Relaxed crystal structures

KNd2AgS4 (Cmcm), relaxed in r2SCAN+rVV10:
{"group": "Cmcm", "cell": {"a": 4.136, "b": 13.705, "c": 14.332}, "sites": [["K", "4c", 0, 0.1157, 0.25], ["Ag", "4c", 0, 0.8411, 0.25], ["Nd", "8f", 0, 0.3675, 0.0654], ["S", "4a", 0, 0, 0], ["S", "4c", 0, 0.446, 0.25], ["S", "8f", 0, 0.2664, 0.6076]]}

RbY2CuS4 (Cmcm), relaxed in r2SCAN+rVV10:
{"group": "Cmcm", "cell": {"a": 3.958, "b": 13.63, "c": 13.685}, "sites": [["Rb", "4c", 0, 0.1072, 0.25], ["Y", "8f", 0, 0.3656, 0.0618], ["Cu", "4c", 0, 0.8347, 0.25], ["S", "4a", 0, 0, 0], ["S", "4c", 0, 0.4249, 0.25], ["S", "8f", 0, 0.261, 0.6098]]}

KNd2CuS4 (Cmcm), relaxed in r2SCAN+rVV10:
{"group": "Cmcm", "cell": {"a": 4.048, "b": 13.781, "c": 13.925}, "sites": [["K", "4c", 0, 0.107, 0.25], ["Nd", "8f", 0, 0.3652, 0.0623], ["Cu", "4c", 0, 0.838, 0.25], ["S", "4a", 0, 0, 0], ["S", "4c", 0, 0.431, 0.25], ["S", "8f", 0, 0.2643, 0.6167]]}

KY2AgS4 (Cmcm), relaxed in r2SCAN+rVV10:
{"group": "Cmcm", "cell": {"a": 4.02, "b": 13.336, "c": 14.07}, "sites": [["K", "4c", 0, 0.1178, 0.25], ["Ag", "4c", 0, 0.8379, 0.25], ["Y", "8f", 0, 0.368, 0.0654], ["S", "4a", 0, 0, 0], ["S", "4c", 0, 0.4466, 0.25], ["S", "8f", 0, 0.2659, 0.6034]]}

RbNd2AgS4 (Cmcm), relaxed in r2SCAN+rVV10:
{"group": "Cmcm", "cell": {"a": 4.162, "b": 13.942, "c": 14.384}, "sites": [["Rb", "4c", 0, 0.1142, 0.25], ["Ag", "4c", 0, 0.8382, 0.25], ["Nd", "8f", 0, 0.3676, 0.0642], ["S", "4a", 0, 0, 0], ["S", "4c", 0, 0.4393, 0.25], ["S", "8f", 0, 0.2632, 0.6051]]}

RbNd2CuS4 (Cmcm), relaxed in r2SCAN+rVV10:
{"group": "Cmcm", "cell": {"a": 4.07, "b": 14.035, "c": 13.974}, "sites": [["Rb", "4c", 0, 0.1053, 0.25], ["Nd", "8f", 0, 0.3653, 0.0611], ["Cu", "4c", 0, 0.8352, 0.25], ["S", "4a", 0, 0, 0], ["S", "4c", 0, 0.4246, 0.25], ["S", "8f", 0, 0.2614, 0.6142]]}

RbY2AgS4 (Cmcm), relaxed in r2SCAN+rVV10:
{"group": "Cmcm", "cell": {"a": 4.051, "b": 13.592, "c": 14.126}, "sites": [["Rb", "4c", 0, 0.1157, 0.25], ["Ag", "4c", 0, 0.8349, 0.25], ["Y", "8f", 0, 0.3679, 0.0643], ["S", "4a", 0, 0, 0], ["S", "4c", 0, 0.4393, 0.25], ["S", "8f", 0, 0.2623, 0.6008]]}

KY2CuS4 (Cmcm), relaxed in r2SCAN+rVV10:
{"group": "Cmcm", "cell": {"a": 3.934, "b": 13.371, "c": 13.622}, "sites": [["K", "4c", 0, 0.1091, 0.25], ["Y", "8f", 0, 0.3655, 0.0628], ["Cu", "4c", 0, 0.8376, 0.25], ["S", "4a", 0, 0, 0], ["S", "4c", 0, 0.4317, 0.25], ["S", "8f", 0, 0.2642, 0.6124]]}
